Relaxed point defects in TlLaTiO4 (P4/nmm)

Each is one defect in a periodic cell, named by the atoms that it adds and removes. Nearby atoms may have rearranged, and its site needn't be the most stable one. Unless it was free, the lattice is the bulk crystal's, which may come from another functional.

La in place of one Tl atom (La17O64Ti16Tl15, charge +1, atomic moments summing to 0.9 μB), loosely relaxed in r2SCAN+rVV10:
112
Lattice="7.5341 7.5341 0 -7.5341 7.5341 0 0 0 14.6601" pbc="T T T"
Tl 0.936 8.467 1.203
Tl 0.942 4.78 1.265
Tl -2.75 8.478 1.263
Tl 4.631 8.477 1.268
Tl 0.942 12.164 1.268
Tl -2.833 4.709 1.357
Tl 4.713 4.713 1.357
O -0.791 2.681 2.007
O 2.673 2.675 2.008
O -0.927 6.609 1.959
O 2.811 6.613 1.958
O -4.854 6.736 2.009
O -0.921 10.34 1.957
O 2.805 10.332 1.96
O -0.795 14.264 2.013
La -6.593 8.472 2.205
Ti -0.922 6.61 3.742
Ti 2.803 6.61 3.741
Ti -0.922 10.335 3.74
Ti 2.802 10.333 3.743
Ti -0.982 2.862 3.809
Ti -4.669 6.55 3.812
Ti -4.67 10.396 3.809
Ti -0.984 14.081 3.816
O -0.895 0.939 4.169
O 0.941 2.768 4.183
O -0.941 4.718 4.187
O 2.822 4.717 4.186
O -6.592 6.643 4.18
O -2.812 6.589 4.2
O 0.941 6.593 4.236
O 4.693 6.594 4.202
O -4.758 8.473 4.171
O -0.937 8.473 4.225
O 2.82 8.472 4.226
O -2.813 10.353 4.199
O 0.94 10.352 4.239
O 4.694 10.354 4.2
O -0.94 12.226 4.192
O 2.823 12.227 4.187
La -2.822 4.706 5.898
La 0.943 4.721 5.879
La 4.708 4.71 5.896
La -6.591 8.47 5.922
La -2.817 8.463 5.88
La 0.945 8.473 5.896
La 4.692 8.475 5.887
La 0.939 12.224 5.881
O -0.943 2.827 6.327
O -4.708 6.577 6.327
O 6.589 6.588 6.328
O -4.701 10.362 6.329
O -0.946 6.582 6.389
O 2.83 6.581 6.388
O -0.957 10.358 6.388
O 2.831 10.368 6.386
O 0.944 4.689 8.242
O -2.848 8.472 8.241
O 4.731 8.477 8.244
O 0.939 12.257 8.241
O -2.822 4.703 8.253
O -6.588 8.472 8.259
O 0.939 8.475 8.266
O -2.826 12.24 8.254
La -0.942 2.824 8.755
La -4.699 6.575 8.753
La -0.948 6.593 8.758
La 2.832 6.594 8.755
La 6.586 6.59 8.752
La -4.705 10.362 8.755
La -0.946 10.356 8.759
La 2.828 10.357 8.755
O -0.937 0.939 10.429
O -2.821 2.823 10.428
O 0.943 2.818 10.43
O -4.707 4.707 10.428
O -0.942 4.703 10.424
O 2.826 4.703 10.427
O -6.592 6.595 10.426
O -2.829 6.589 10.43
O 0.942 6.585 10.424
O 4.714 6.59 10.429
O -4.712 8.472 10.423
O -0.947 8.473 10.426
O 2.83 8.475 10.424
O -2.83 10.358 10.429
O 0.942 10.363 10.426
O -0.942 12.246 10.424
Ti -2.824 4.706 10.901
Ti 0.942 4.703 10.899
Ti -6.591 8.473 10.913
Ti -2.828 8.474 10.898
Ti 0.942 8.474 10.883
Ti 4.713 8.474 10.899
Ti -2.824 12.242 10.901
Ti 0.942 12.245 10.898
O -2.822 4.706 12.673
O 0.937 4.7 12.668
O -6.588 8.474 12.693
O -2.835 8.474 12.668
O 0.944 8.474 12.652
O 4.712 8.473 12.669
O -2.821 12.243 12.673
O 0.939 12.249 12.668
Tl -0.942 6.592 13.342
Tl 2.827 6.587 13.336
Tl -0.944 10.36 13.336
Tl 2.829 10.363 13.342
Tl -0.941 2.826 13.385
Tl 2.828 2.828 13.387
Tl -4.707 6.594 13.382
Tl 6.597 6.596 13.389

Ti in place of one O atom (La16O63Ti17Tl16, charge +2, atomic moments summing to 1.5 μB), loosely relaxed in r2SCAN+rVV10:
112
Lattice="7.5341 7.5341 0 -7.5341 7.5341 0 0 0 14.6601" pbc="T T T"
Tl 0.119 0.946 0.525
Tl 1.018 4.686 1.238
Tl 0.847 8.478 1.246
Tl 4.514 8.476 1.238
Tl 1.016 12.265 1.241
Tl -2.832 4.803 1.285
Tl -2.829 12.144 1.284
Tl -3.012 8.472 1.373
O -1.027 3.206 1.873
O -1.026 13.745 1.874
O -0.81 6.455 1.989
O 2.831 6.667 2.008
O 2.842 10.289 2.011
O -0.822 10.495 1.99
O -4.923 7.115 2.327
O -4.92 9.832 2.328
Ti -6.23 8.473 3.014
O -0.82 0.941 3.61
Ti -0.966 2.89 3.614
Ti -0.968 14.06 3.616
Ti -0.854 6.587 3.746
Ti -0.856 10.363 3.747
Ti 2.856 6.629 3.767
Ti 2.858 10.323 3.771
Ti -4.617 6.543 4.044
Ti -4.617 10.407 4.043
O 0.913 2.672 4.211
O -2.772 2.791 4.226
O 2.844 4.734 4.232
O 4.759 6.626 4.222
O -6.622 6.743 4.213
O -2.769 6.662 4.215
O -0.859 8.475 4.156
O -2.77 10.287 4.221
O 2.846 12.216 4.236
O -0.902 4.711 4.302
O 0.988 6.588 4.28
O 2.858 8.476 4.297
O 0.987 10.364 4.274
O -0.906 12.239 4.303
La -2.756 4.642 5.927
La 0.954 4.726 5.911
La 4.773 4.776 5.927
La 0.973 8.476 5.929
La 0.955 12.22 5.912
La -2.674 8.475 5.971
La 4.742 8.474 5.951
La 0.87 0.942 6.076
O -4.688 6.679 6.209
O -4.693 10.274 6.21
O -0.942 2.682 6.434
O -0.909 6.634 6.421
O 2.897 6.561 6.424
O 6.587 6.735 6.433
O -0.898 10.315 6.421
O 2.888 10.388 6.423
O 0.909 4.675 8.237
O 0.908 12.282 8.238
O -2.744 4.713 8.256
O -6.514 8.472 8.339
O -2.833 8.478 8.27
O 1.003 8.472 8.292
O 4.669 8.481 8.314
O -2.744 12.23 8.256
La -0.94 2.842 8.838
La -4.681 6.602 8.771
La -0.903 6.577 8.802
La 2.846 6.616 8.794
La -4.681 10.345 8.77
La 2.848 10.339 8.794
La -0.906 10.374 8.8
La -0.942 14.111 8.838
O 0.974 2.829 10.434
O -4.693 4.726 10.353
O 2.84 4.693 10.351
O -6.559 6.59 10.436
O -2.816 6.6 10.409
O -4.676 8.476 10.411
O -0.925 8.477 10.425
O -2.817 10.353 10.413
O -0.924 0.943 10.458
O -2.814 2.843 10.49
O -0.928 4.712 10.54
O 0.969 6.586 10.457
O 4.718 6.577 10.483
O 2.832 8.479 10.485
O 0.968 10.367 10.453
O -0.928 12.244 10.539
Ti -2.848 4.741 10.925
Ti 0.984 4.708 10.935
Ti -6.554 8.476 10.905
Ti -2.805 8.476 10.909
Ti 0.949 8.476 10.928
Ti 4.707 8.476 10.931
Ti -2.849 12.213 10.923
Ti 0.983 12.243 10.934
O 4.567 4.635 12.684
O 1.096 4.704 12.691
O -2.967 4.792 12.686
O -6.487 8.476 12.663
O -2.772 8.474 12.676
O 0.89 8.478 12.693
O 4.716 8.472 12.689
O 1.095 12.245 12.69
Tl -1.078 2.956 13.146
Tl 6.458 6.463 13.151
Tl -0.983 6.624 13.398
Tl 2.778 6.594 13.428
Tl -0.979 10.326 13.393
Tl 2.779 10.361 13.422
Tl 2.794 2.794 13.506
Tl -4.743 6.626 13.506

Ti in place of one O atom (La16O63Ti17Tl16, charge +4), relaxed in r2SCAN+rVV10:
112
Lattice="7.5341 7.5341 0 -7.5341 7.5341 0 0 0 14.6601" pbc="T T T"
Tl 0.122 0.94 0.444
Tl 1.025 4.715 1.232
Tl 0.83 8.478 1.208
Tl 4.532 8.474 1.21
Tl 1.024 12.237 1.234
Tl -2.83 4.8 1.291
Tl -2.826 12.145 1.292
Tl -2.958 8.474 1.402
O -0.972 3.209 1.871
O -0.975 13.744 1.87
O -0.841 6.455 1.986
O 2.846 6.756 1.996
O 2.845 10.196 1.992
O -0.842 10.496 1.989
O -4.965 7.151 2.369
O -4.965 9.807 2.373
Ti -6.165 8.478 3.008
O -0.735 0.941 3.512
Ti -0.975 2.892 3.606
Ti -0.976 14.058 3.605
Ti -0.856 6.588 3.738
Ti 2.852 6.66 3.746
Ti 2.852 10.291 3.742
Ti -0.856 10.364 3.742
Ti 2.916 2.918 4.12
Ti -4.617 6.497 4.113
O -0.856 8.476 4.147
O 0.918 2.641 4.24
O 2.854 4.739 4.173
O -2.777 6.669 4.201
O 4.768 6.654 4.189
O -6.614 6.777 4.236
O -2.777 10.285 4.206
O 4.768 10.298 4.188
O 2.855 12.211 4.165
O -0.893 4.698 4.295
O 0.992 6.585 4.252
O 2.85 8.477 4.324
O 0.993 10.367 4.25
O -0.892 12.255 4.297
La -2.74 4.608 5.946
La 0.942 4.76 5.932
La 4.796 4.813 5.948
La 0.97 8.475 5.939
La 0.949 12.191 5.931
La -2.641 8.474 5.976
La 4.707 8.474 5.991
La 0.806 0.942 6.089
O -4.689 6.691 6.132
O -4.691 10.254 6.136
O -0.993 2.676 6.436
O 2.892 6.518 6.409
O -0.889 6.63 6.41
O 6.545 6.742 6.436
O -0.883 10.321 6.409
O 2.893 10.436 6.409
O 0.903 4.662 8.233
O 0.908 12.292 8.233
O -2.749 4.726 8.256
O -6.51 8.474 8.333
O -2.845 8.473 8.252
O 1.015 8.474 8.285
O 4.639 8.479 8.324
O -2.746 12.226 8.256
La -4.69 6.607 8.794
La -0.908 6.576 8.817
La 2.843 6.617 8.811
La -4.692 10.344 8.793
La 2.844 10.334 8.81
La -0.904 10.376 8.815
La -0.95 2.844 8.86
La -0.946 14.109 8.86
O 0.971 2.827 10.445
O -4.697 4.727 10.364
O 2.836 4.692 10.361
O -6.562 6.59 10.445
O -2.822 6.603 10.417
O -4.68 8.478 10.421
O -0.931 8.478 10.42
O -2.822 10.351 10.412
O -0.924 0.943 10.462
O -2.817 2.845 10.503
O 0.963 6.584 10.461
O 4.716 6.576 10.499
O 2.83 8.478 10.518
O 0.964 10.369 10.46
O -0.931 12.246 10.549
O -0.931 4.709 10.551
Ti -2.853 4.742 10.93
Ti 0.98 4.707 10.948
Ti -6.56 8.475 10.924
Ti -2.805 8.477 10.921
Ti 0.944 8.475 10.936
Ti -2.853 12.211 10.922
Ti 0.98 12.243 10.948
Ti 4.71 8.477 10.955
O 4.585 4.638 12.69
O 1.077 4.693 12.705
O -2.947 4.778 12.697
O -6.49 8.474 12.681
O -2.769 8.479 12.688
O 0.867 8.476 12.701
O 4.754 8.475 12.711
O 1.076 12.257 12.705
Tl -1.098 3.03 13.144
Tl -1.099 13.916 13.143
Tl -0.971 6.647 13.397
Tl 2.776 6.599 13.404
Tl -0.974 10.308 13.394
Tl 2.776 10.347 13.4
Tl -4.723 6.615 13.491
Tl -4.721 10.334 13.491

Ti in place of one O atom (La16O63Ti17Tl16, charge +6), loosely relaxed in r2SCAN+rVV10:
112
Lattice="7.5341 7.5341 0 -7.5341 7.5341 0 0 0 14.6601" pbc="T T T"
Tl -6.564 8.468 0.074
Tl 0.933 8.474 1.148
Tl 0.953 4.61 1.322
Tl -2.98 8.477 1.326
Tl 4.856 8.474 1.304
Tl 0.951 12.338 1.331
Tl -2.723 4.654 1.442
Tl -2.722 12.296 1.443
O 2.782 6.517 1.908
O -0.882 6.605 1.913
O -0.877 10.348 1.916
O 2.779 10.436 1.908
O -0.505 2.296 2.28
O 7.029 7.126 2.281
O -5.094 7.203 2.375
O -5.094 9.76 2.371
Ti 0.936 0.947 2.796
Ti -0.894 6.622 3.662
Ti 2.785 6.628 3.652
Ti -0.893 10.333 3.665
Ti 2.784 10.327 3.652
Ti -0.989 2.794 3.987
Ti 2.855 2.917 4.047
Ti -4.682 6.508 4.05
Ti 6.548 6.628 3.987
O -2.856 2.897 4.109
O -0.86 4.686 4.076
O 4.679 6.526 4.112
O -2.825 6.669 4.108
O 2.826 8.478 4.096
O -2.824 10.286 4.106
O -0.859 12.269 4.077
O 2.725 4.693 4.154
O 0.949 6.612 4.205
O -0.9 8.477 4.206
O 0.949 10.342 4.21
O 2.723 12.264 4.154
O 0.994 2.338 4.311
O -6.542 7.084 4.312
O 6.43 8.479 4.552
La -2.776 4.695 5.932
La 0.967 8.47 5.889
La -2.775 12.251 5.932
La 0.887 4.834 5.953
La -2.653 8.479 5.981
La 4.515 8.482 5.954
La 0.886 12.124 5.954
O -4.645 6.814 6.081
O -4.647 10.143 6.08
La 0.81 0.94 6.21
O -0.926 3.015 6.275
O -0.93 13.939 6.278
O -0.952 6.515 6.382
O 2.839 6.622 6.367
O 2.832 10.332 6.367
O -0.949 10.439 6.383
O -2.903 4.729 8.239
O 1.05 4.702 8.231
O 4.631 4.691 8.239
O 0.872 8.479 8.244
O 4.805 8.472 8.244
O 1.05 12.239 8.234
O -2.706 8.472 8.258
O 0.884 0.939 8.454
La -0.985 2.847 8.828
La 2.861 2.865 8.816
La -4.674 6.548 8.818
La -0.917 6.623 8.832
La 2.811 6.581 8.808
La 6.55 6.57 8.829
La -0.921 10.328 8.834
La 2.815 10.372 8.811
O -4.677 8.474 10.317
O 0.947 2.846 10.385
O -0.942 4.707 10.407
O 2.833 8.475 10.395
O -2.831 10.361 10.45
O -0.943 12.242 10.409
O 0.948 14.102 10.387
O -2.823 2.837 10.459
O -4.697 4.729 10.51
O 2.836 4.687 10.506
O -2.829 6.589 10.451
O 0.953 6.584 10.471
O 4.709 6.578 10.459
O -0.933 8.476 10.535
O 6.574 8.474 10.471
O 0.953 10.365 10.472
Ti -6.578 8.473 10.78
Ti -2.811 4.712 10.931
Ti -2.835 8.475 10.943
Ti 0.97 8.473 10.947
Ti 4.695 8.474 10.942
Ti -2.812 12.236 10.932
Ti 0.939 4.701 10.952
Ti 0.938 12.247 10.952
O -6.457 8.474 12.54
O -2.743 4.719 12.712
O 0.871 4.655 12.712
O -2.949 8.477 12.7
O 1.042 8.473 12.71
O 4.65 8.475 12.703
O -2.745 12.227 12.713
O 0.868 12.293 12.712
Tl -1.071 2.962 13.313
Tl -4.528 6.417 13.343
Tl -4.529 10.531 13.347
Tl -1.071 13.986 13.311
Tl 2.804 6.628 13.437
Tl -0.888 6.657 13.405
Tl -0.887 10.29 13.408
Tl 2.804 10.319 13.434

Ti in place of one O atom (La16O63Ti17Tl16, charge -2, atomic moments summing to 2.6 μB), loosely relaxed in r2SCAN+rVV10:
112
Lattice="7.5341 7.5341 0 -7.5341 7.5341 0 0 0 14.6601" pbc="T T T"
Tl -2.842 4.643 1.096
Tl -3.042 8.391 1.105
Tl 4.882 8.392 1.136
Tl -2.809 12.181 1.105
Tl 0.942 12.483 1.103
Tl 0.941 4.707 1.285
Tl 0.923 8.597 1.285
Tl 0.921 1.137 1.89
O -0.864 6.542 1.974
O 2.748 6.565 1.974
O -1.057 10.38 1.974
O 2.944 10.352 1.972
O -1.13 2.9 2.058
O -4.771 6.577 2.063
O -4.52 10.411 2.055
O -0.881 14.09 2.068
Ti -0.933 6.599 3.726
Ti 2.815 6.602 3.727
Ti -0.951 10.364 3.723
Ti 2.834 10.359 3.721
Ti -1.006 2.868 3.813
Ti -4.698 6.57 3.813
Ti -4.642 10.396 3.809
Ti -0.95 14.101 3.817
O 0.943 2.826 4.088
O 0.942 10.349 4.129
O -0.948 0.955 4.222
O -2.808 6.589 4.207
O 4.692 6.592 4.207
O -4.698 8.488 4.237
O -0.94 8.477 4.196
O 2.823 8.477 4.21
O -0.944 4.728 4.285
O 2.828 4.728 4.27
O -6.59 6.596 4.315
O 0.941 6.588 4.264
O -0.947 12.227 4.279
O 2.831 12.226 4.263
O -2.802 10.371 4.352
O 4.686 10.369 4.352
La 0.943 0.99 5.872
La -2.821 4.741 5.923
La 0.945 4.697 5.901
La 4.702 4.742 5.922
La -2.806 8.454 5.897
La 0.942 8.492 5.881
La 4.691 8.455 5.897
La 0.944 12.192 5.888
O -0.834 2.839 6.384
O 2.72 2.858 6.388
O -4.604 6.582 6.389
O -1.005 6.623 6.422
O 2.888 6.605 6.422
O 6.49 6.604 6.387
O -0.839 10.32 6.413
O 2.723 10.339 6.413
O -6.589 8.434 8.184
O 0.949 8.371 8.241
O 0.937 12.33 8.225
O -2.79 4.6 8.285
O 0.943 4.755 8.276
O -2.872 8.601 8.256
O 4.748 8.602 8.256
O -2.857 12.136 8.284
La -4.754 6.631 8.749
La -0.892 14.162 8.748
La -0.926 2.813 8.79
La -0.897 6.587 8.769
La 2.781 6.597 8.77
La -4.719 10.344 8.792
La 2.856 10.342 8.752
La -0.973 10.352 8.751
O -2.831 6.607 10.279
O 4.717 6.609 10.277
O 0.941 10.345 10.311
O 2.82 12.246 10.348
O -0.943 4.72 10.44
O 2.829 4.724 10.444
O -0.938 8.478 10.39
O 2.822 8.478 10.406
O -0.935 12.249 10.351
O 0.943 14.123 10.418
O -0.922 0.936 10.469
O -2.828 2.829 10.528
O 0.944 2.818 10.463
O 0.941 6.598 10.484
O -4.725 8.47 10.474
O -2.819 10.367 10.533
Ti -2.837 4.741 10.824
Ti 4.724 4.747 10.832
Ti 0.943 12.213 10.847
Ti 0.942 4.689 10.931
Ti -2.823 8.464 10.891
Ti 0.941 8.484 10.898
Ti 4.711 8.463 10.893
Ti -6.591 8.441 11.04
O -2.982 4.984 12.58
O 4.876 5.001 12.585
O -2.724 8.297 12.635
O 4.621 8.298 12.64
O 0.945 12.024 12.592
O 0.938 4.738 12.687
O 0.932 8.578 12.66
Tl -4.63 6.5 13.152
Tl -1.005 14.053 13.165
Tl -1.009 10.321 13.387
Tl 2.891 10.312 13.387
Tl -0.859 2.813 13.54
Tl 2.739 2.84 13.535
Tl -0.92 6.508 13.461
Tl 2.811 6.507 13.462
Ti -6.569 8.204 13.834

Ti in place of one O atom (La16O63Ti17Tl16, charge -4), loosely relaxed in r2SCAN+rVV10:
112
Lattice="7.5341 7.5341 0 -7.5341 7.5341 0 0 0 14.6601" pbc="T T T"
Tl 0.943 4.413 1.035
Tl -3.197 8.474 0.954
Tl 5.051 8.473 0.984
Tl -2.825 4.707 1.094
Tl -2.828 12.236 1.095
Tl 0.94 12.517 1.051
Tl 0.933 8.47 1.306
Tl 0.94 0.947 1.965
O -0.983 6.534 1.975
O 2.873 6.534 1.975
O -0.974 10.426 1.976
O 2.863 10.421 1.974
O -1.007 2.912 2.086
O 2.891 2.908 2.089
O -4.645 6.508 2.085
O -1.008 14.039 2.091
Ti -0.945 6.589 3.712
Ti 2.829 6.589 3.713
Ti -0.943 10.362 3.714
Ti 2.828 10.362 3.712
Ti -0.975 2.86 3.836
Ti 2.859 2.86 3.839
Ti -4.676 6.557 3.834
Ti -0.975 14.091 3.841
O 0.942 6.596 4.199
O -0.937 8.475 4.196
O 2.822 8.476 4.195
O 0.943 10.356 4.2
O 0.942 2.839 4.271
O -0.949 4.728 4.304
O 2.832 4.728 4.306
O -2.807 6.583 4.299
O 4.69 6.584 4.302
O -4.697 8.475 4.262
O 6.58 8.476 4.264
O -2.806 10.366 4.3
O 4.69 10.368 4.299
O -0.949 12.223 4.308
O 2.833 12.223 4.305
O 0.942 14.108 4.272
La -2.82 4.709 5.931
La 0.942 4.738 5.902
La 4.705 4.709 5.929
La -6.591 8.474 5.89
La -2.798 8.473 5.899
La 0.941 8.478 5.877
La 4.684 8.477 5.899
La 0.942 12.21 5.904
O -0.95 2.833 6.41
O -4.696 6.585 6.408
O -0.912 6.621 6.426
O 2.794 6.628 6.426
O 6.582 6.584 6.409
O -0.913 10.328 6.426
O 2.798 10.326 6.425
O -4.698 10.364 6.409
O -6.591 8.474 8.186
O 0.941 8.472 8.234
O -2.826 4.704 8.272
O 0.947 4.694 8.255
O 4.704 4.703 8.27
O -2.838 8.48 8.253
O 4.722 8.482 8.252
O 0.946 12.261 8.253
La -0.911 2.801 8.783
La 2.799 2.805 8.784
La -4.736 6.613 8.782
La -0.939 6.602 8.762
La 2.822 6.602 8.763
La -0.941 10.348 8.762
La 2.824 10.351 8.763
La -0.913 14.15 8.781
O -0.934 0.941 10.431
O 0.944 2.827 10.443
O -0.936 4.718 10.387
O 2.823 4.72 10.398
O -2.825 6.596 10.389
O 0.942 6.606 10.378
O 4.712 6.598 10.384
O -4.715 8.475 10.431
O -0.933 8.475 10.389
O 2.818 8.476 10.387
O 0.942 10.344 10.372
O -2.824 10.356 10.405
O 4.71 10.355 10.4
O -0.935 12.235 10.382
O 2.821 12.233 10.394
O 0.942 14.122 10.44
Ti -2.823 4.71 10.859
Ti 0.941 4.724 10.892
Ti 4.714 4.714 10.859
Ti -2.823 8.474 10.896
Ti 0.942 8.476 10.898
Ti 4.707 8.474 10.895
Ti 0.942 12.224 10.89
Ti -6.591 8.474 11.083
O -2.821 4.721 12.615
O 4.745 4.75 12.615
O 0.932 4.896 12.641
O -2.683 8.459 12.642
O 4.561 8.458 12.64
O 0.932 12.042 12.637
O 0.943 8.48 12.658
Tl -0.862 2.814 13.215
Tl 2.746 2.824 13.212
Tl -4.777 6.588 13.206
Tl -0.874 14.13 13.207
Tl -0.969 6.593 13.505
Tl 2.848 6.585 13.5
Tl -0.98 10.356 13.494
Tl 2.862 10.362 13.49
Ti -6.587 8.462 13.861

Ti in place of one O atom (La16O63Ti17Tl16, charge +3, atomic moments summing to 0.9 μB), loosely relaxed in r2SCAN+rVV10:
112
Lattice="7.5341 7.5341 0 -7.5341 7.5341 0 0 0 14.6601" pbc="T T T"
Tl 0.146 0.936 0.508
Tl 0.827 8.476 1.241
Tl 4.531 8.474 1.245
Tl 1.03 4.705 1.257
Tl -2.823 4.799 1.309
Tl -2.82 12.148 1.314
Tl 1.03 12.243 1.26
Tl -2.977 8.472 1.396
O -0.98 3.214 1.865
O -0.981 13.738 1.866
O -0.837 6.445 1.986
O 2.848 6.763 2
O 2.849 10.188 1.999
O -0.837 10.505 1.988
O -4.95 7.141 2.328
O -4.95 9.818 2.327
Ti -6.158 8.482 3.052
O -0.797 0.943 3.585
Ti -0.957 2.888 3.609
Ti -0.957 14.065 3.609
Ti -0.862 6.587 3.744
Ti -0.861 10.365 3.747
Ti 2.858 6.649 3.758
Ti 2.858 10.301 3.756
Ti -4.628 6.524 4.07
Ti -4.627 10.427 4.074
O 0.904 2.682 4.242
O -2.772 2.785 4.206
O 2.838 4.735 4.168
O 4.762 6.634 4.206
O -6.629 6.738 4.24
O -2.782 6.67 4.207
O -0.862 8.476 4.15
O -2.78 10.283 4.21
O 2.837 12.216 4.162
O -0.91 4.712 4.305
O 0.987 6.592 4.261
O 2.855 8.476 4.332
O 0.987 10.36 4.26
O -0.91 12.24 4.306
La -2.76 4.631 5.927
La 0.945 4.744 5.914
La 4.777 4.791 5.929
La 0.971 8.476 5.93
La 0.951 12.206 5.913
La -2.663 8.473 5.965
La 4.729 8.472 5.96
La 0.834 0.942 6.085
O -4.686 6.684 6.157
O -4.685 10.263 6.157
O -0.975 2.671 6.44
O 2.887 6.507 6.409
O -0.893 6.645 6.417
O 6.562 6.745 6.44
O -0.89 10.305 6.417
O 2.89 10.444 6.409
O 0.901 4.664 8.233
O 0.901 12.29 8.233
O -2.745 4.726 8.255
O -6.501 8.475 8.332
O -2.855 8.474 8.26
O 1.027 8.472 8.287
O 4.638 8.48 8.312
O -2.74 12.223 8.254
La -0.946 2.851 8.845
La -4.687 6.611 8.783
La -0.907 6.569 8.806
La 2.847 6.621 8.795
La -4.688 10.342 8.782
La 2.846 10.33 8.795
La -0.901 10.383 8.805
La -0.945 14.104 8.844
O -0.923 0.943 10.444
O 0.972 2.828 10.441
O -4.694 4.725 10.355
O 2.838 4.694 10.352
O -6.561 6.59 10.442
O -2.819 6.601 10.417
O -4.679 8.478 10.433
O -0.928 8.477 10.403
O -2.818 10.353 10.412
O -2.815 2.843 10.493
O 0.965 6.584 10.455
O 4.718 6.578 10.49
O 2.833 8.478 10.521
O 0.967 10.368 10.456
O -0.929 4.708 10.554
O -0.929 12.247 10.552
Ti -2.851 4.739 10.924
Ti 0.983 4.707 10.939
Ti -6.562 8.475 10.92
Ti -2.801 8.477 10.914
Ti 0.943 8.476 10.927
Ti 4.715 8.476 10.946
Ti -2.851 12.215 10.917
Ti 0.983 12.243 10.939
O 4.577 4.648 12.685
O 1.089 4.694 12.698
O -2.956 4.769 12.692
O -6.524 8.475 12.679
O -2.746 8.478 12.681
O 0.853 8.476 12.693
O 4.77 8.475 12.702
O 1.09 12.258 12.698
Tl -1.092 3.019 13.157
Tl -1.092 13.926 13.156
Tl -0.972 6.647 13.405
Tl 2.777 6.6 13.411
Tl -0.972 10.307 13.404
Tl 2.777 10.344 13.406
Tl -4.729 6.612 13.487
Tl -4.725 10.338 13.487

Ti in place of one O atom (La16O63Ti17Tl16, charge +1, atomic moments summing to 0.6 μB), loosely relaxed in r2SCAN+rVV10:
112
Lattice="7.5341 7.5341 0 -7.5341 7.5341 0 0 0 14.6601" pbc="T T T"
Tl 0.123 0.974 0.574
Tl 4.51 8.477 1.244
Tl 1.003 4.67 1.257
Tl -2.862 4.815 1.291
Tl 0.849 8.474 1.276
Tl -2.851 12.146 1.288
Tl 0.997 12.276 1.259
Tl -3.003 8.471 1.361
O -1.078 3.229 1.857
O -1.057 13.722 1.865
O -0.803 6.452 1.987
O 2.834 6.65 2.007
O 2.849 10.305 2.01
O -0.823 10.493 1.987
O -4.901 7.119 2.316
O -4.883 9.838 2.307
Ti -6.217 8.467 3.033
O -0.848 0.941 3.625
Ti -0.955 2.882 3.598
Ti -0.956 14.067 3.606
Ti -0.856 6.582 3.751
Ti 2.861 6.62 3.772
Ti 2.865 10.332 3.776
Ti -0.86 10.363 3.752
Ti -4.622 6.561 4.043
Ti -4.623 10.39 4.027
O 0.916 2.687 4.201
O -2.771 2.795 4.241
O -4.689 4.69 4.244
O 2.845 4.728 4.238
O 4.759 6.621 4.238
O -6.623 6.724 4.212
O -2.766 6.662 4.23
O -0.856 8.474 4.159
O -2.769 10.282 4.244
O -0.902 4.714 4.303
O 0.989 6.588 4.286
O 2.862 8.475 4.286
O 0.987 10.363 4.275
O -0.911 12.233 4.306
La -2.753 4.643 5.907
La 0.959 4.717 5.896
La 0.978 8.475 5.913
La 4.751 8.474 5.929
La 0.951 12.225 5.894
La -2.762 12.302 5.908
La -2.673 8.473 5.965
La 0.884 0.943 6.078
O -4.686 6.687 6.229
O -4.695 10.272 6.241
O -0.919 2.678 6.439
O -0.909 6.636 6.425
O 2.896 6.566 6.423
O 6.605 6.744 6.437
O -0.895 10.307 6.427
O 2.885 10.383 6.42
O -2.742 4.71 8.25
O 0.91 4.682 8.238
O 0.908 12.274 8.235
O -6.506 8.471 8.343
O -2.832 8.476 8.277
O 1.005 8.471 8.289
O 4.671 8.481 8.308
O -2.739 12.232 8.25
La -0.94 2.846 8.83
La -4.681 6.601 8.765
La -0.9 6.573 8.794
La 2.846 6.619 8.783
La -4.676 10.348 8.766
La 2.85 10.335 8.783
La -0.907 10.376 8.794
La -0.939 14.107 8.829
O -4.692 4.724 10.346
O 2.842 4.695 10.346
O -0.926 0.942 10.445
O 0.975 2.83 10.429
O -6.559 6.587 10.429
O -2.814 6.599 10.405
O -4.674 8.475 10.415
O -0.923 8.476 10.42
O -2.814 10.353 10.414
O 0.97 10.366 10.448
O -2.815 2.842 10.485
O -0.927 4.713 10.538
O 0.97 6.586 10.455
O 4.717 6.576 10.476
O 2.833 8.478 10.479
O -0.927 12.241 10.536
Ti -2.849 4.74 10.924
Ti 0.986 4.708 10.929
Ti -6.557 8.475 10.896
Ti -2.803 8.476 10.905
Ti 0.95 8.476 10.926
Ti 4.706 8.474 10.924
Ti -2.847 12.215 10.925
Ti 0.983 12.243 10.929
O 4.558 4.63 12.683
O 1.106 4.705 12.685
O -2.979 4.798 12.683
O -6.507 8.472 12.654
O -2.763 8.471 12.673
O 0.891 8.479 12.691
O 4.714 8.47 12.683
O 1.104 12.242 12.685
Tl -1.075 2.936 13.155
Tl 6.471 6.497 13.182
Tl -0.988 6.62 13.407
Tl 2.778 6.589 13.44
Tl -0.989 10.334 13.407
Tl 2.774 10.366 13.435
Tl 2.776 2.791 13.519
Tl -4.763 6.632 13.523
